Relaxed crystal structures

NiSc3O6 (P-3m1), relaxed in r2SCAN+U:
{"group": "P-3m1", "cell": {"a": 3.365, "c": 12.141}, "sites": [["Ni", "1a", 0, 0, 0], ["Sc", "1b", 0, 0, 0.5], ["Sc", "2d", "1/3", "2/3", 0.2474], ["O", "2c", 0, 0, 0.2491], ["O", "2d", "1/3", "2/3", 0.0705], ["O", "2d", "1/3", "2/3", 0.4201]]}

NiSc3O6 (Ibca), relaxed in r2SCAN+U:
{"group": "Ibca", "cell": {"a": 9.4, "b": 9.848, "c": 9.811}, "sites": [["Ni", "8b", 0.25, 0.25, 0.25], ["Sc", "8c", 0.4662, 0, 0.25], ["Sc", "8d", 0.25, 0.4658, 0], ["Sc", "8e", 0, 0.25, 0.4555], ["O", "16f", 0.4056, 0.1391, 0.3942], ["O", "16f", 0.3713, 0.3818, 0.1659], ["O", "16f", 0.1665, 0.3739, 0.3775]]}

NiSc3O6 (R-3), relaxed in r2SCAN+U:
{"group": "R-3", "cell": {"a": 8.749, "c": 10.161}, "sites": [["Ni", "3a", 0, 0, 0], ["Ni", "3b", 0, 0, 0.5], ["Sc", "18f", 0.041, 0.2636, 0.202], ["O", "18f", 0.0268, 0.1978, 0.402], ["O", "18f", 0.1914, 0.1654, 0.1253]]}

NiSc3O6 (P1), relaxed in r2SCAN+U:
{"group": "P1", "cell": {"a": 6.083, "b": 6.1, "c": 6.106, "alpha": 92.81, "beta": 92.5, "gamma": 92.92}, "sites": [["Ni", "1a", 0, 0, 0], ["Ni", "1a", 0.2465, 0.4198, 0.9427], ["Sc", "1a", 0.4935, 0.4936, 0.5021], ["Sc", "1a", 0.9361, 0.2416, 0.4262], ["Sc", "1a", 0.4212, 0.9264, 0.242], ["Sc", "1a", 0.7568, 0.5681, 0.0636], ["Sc", "1a", 0.0632, 0.7453, 0.5826], ["Sc", "1a", 0.5699, 0.0644, 0.7571], ["O", "1a", 0.4285, 0.5865, 0.1858], ["O", "1a", 0.1766, 0.4179, 0.5985], ["O", "1a", 0.5918, 0.1736, 0.4272], ["O", "1a", 0.5828, 0.404, 0.815], ["O", "1a", 0.8178, 0.5687, 0.408], ["O", "1a", 0.402, 0.8154, 0.5732], ["O", "1a", 0.2969, 0.087, 0.9659], ["O", "1a", 0.9639, 0.2962, 0.0892], ["O", "1a", 0.0849, 0.96, 0.2972], ["O", "1a", 0.7019, 0.9094, 0.0356], ["O", "1a", 0.0391, 0.7047, 0.9167], ["O", "1a", 0.9094, 0.0291, 0.7038]]}

NiSc3O6 (R3), relaxed in r2SCAN+U:
{"group": "R3", "cell": {"a": 5.23, "c": 28.06}, "sites": [["Ni", "3a", 0, 0, 0.074], ["Ni", "3a", 0, 0, 0.1708], ["Sc", "3a", 0, 0, 0.321], ["Sc", "3a", 0, 0, 0.4247], ["Sc", "3a", 0, 0, 0.5686], ["Sc", "3a", 0, 0, 0.6786], ["Sc", "3a", 0, 0, 0.8227], ["Sc", "3a", 0, 0, 0.9286], ["O", "9b", 0.7105, -0.0102, 0.1289], ["O", "9b", 0.299, -0.001, 0.3755], ["O", "9b", 0.7027, -0.0015, 0.6228], ["O", "9b", 0.2947, 0.9662, 0.8725]]}

NiSc3O6 (Pa-3), relaxed in r2SCAN+U:
{"group": "Pa-3", "cell": {"a": 9.689}, "sites": [["Ni", "4a", 0, 0, 0], ["Ni", "4b", 0.5, 0.5, 0.5], ["Sc", "24d", 0.2892, 0.0056, 0.2507], ["O", "24d", 0.1324, 0.1231, 0.9185], ["O", "24d", 0.6406, 0.6365, 0.3988]]}

NiSc3O6 (P-1), relaxed in r2SCAN+U:
{"group": "P-1", "cell": {"a": 6.012, "b": 5.994, "c": 6.236, "alpha": 92.66, "beta": 91.25, "gamma": 92.25}, "sites": [["Ni", "1a", 0, 0, 0], ["Ni", "1h", 0.5, 0.5, 0.5], ["Sc", "2i", 0.2494, 0.43, 0.9345], ["Sc", "2i", 0.9378, 0.2441, 0.4271], ["Sc", "2i", 0.424, 0.9368, 0.247], ["O", "2i", 0.422, 0.5918, 0.1811], ["O", "2i", 0.1988, 0.4263, 0.5837], ["O", "2i", 0.5772, 0.1993, 0.4315], ["O", "2i", 0.3001, 0.0839, 0.9619], ["O", "2i", 0.9656, 0.3041, 0.0971], ["O", "2i", 0.0953, 0.9579, 0.3148]]}

NiSc3O6 (R-3), relaxed in HSE06:
{"group": "R-3", "cell": {"a": 8.765, "c": 10.098}, "sites": [["Ni", "3a", 0, 0, 0], ["Ni", "3b", 0, 0, 0.5], ["Sc", "18f", 0.046, 0.2694, 0.2051], ["O", "18f", 0.0252, 0.2214, 0.4017], ["O", "18f", 0.1796, 0.1502, 0.1153]]}

NiSc3O6 (P-1), relaxed in HSE06:
{"group": "P-1", "cell": {"a": 5.994, "b": 5.976, "c": 6.228, "alpha": 92.64, "beta": 91.13, "gamma": 92.17}, "sites": [["Ni", "1a", 0, 0, 0], ["Ni", "1h", 0.5, 0.5, 0.5], ["Sc", "2i", 0.2497, 0.4301, 0.9345], ["Sc", "2i", 0.9379, 0.2443, 0.4272], ["Sc", "2i", 0.4246, 0.9375, 0.2472], ["O", "2i", 0.4226, 0.5918, 0.1809], ["O", "2i", 0.2003, 0.4273, 0.5824], ["O", "2i", 0.5761, 0.2008, 0.4324], ["O", "2i", 0.2989, 0.0834, 0.9617], ["O", "2i", 0.9653, 0.3024, 0.0963], ["O", "2i", 0.0956, 0.958, 0.3152]]}

NiSc3O6 (P21/c), relaxed in r2SCAN+U:
{"group": "P2_1/n", "cell": {"a": 5.026, "b": 5.302, "c": 7.969, "beta": 93.68}, "sites": [["Ni", "2b", 0.5, 0, 0], ["Sc", "2c", 0, 0.5, 0], ["Sc", "4e", 0.9676, 0.069, 0.2583], ["O", "4e", 0.1559, 0.4247, 0.2447], ["O", "4e", 0.6814, 0.292, 0.073], ["O", "4e", 0.2104, 0.1906, 0.913]]}

Sc3GaO6 (R-3), relaxed in r2SCAN+U:
{"group": "R-3", "cell": {"a": 8.772, "c": 10.229}, "sites": [["Ga", "3a", 0, 0, 0], ["Ga", "3b", 0, 0, 0.5], ["Sc", "18f", 0.0422, 0.2674, 0.2057], ["O", "18f", 0.0253, 0.2077, 0.4006], ["O", "18f", 0.1867, 0.1595, 0.1209]]}
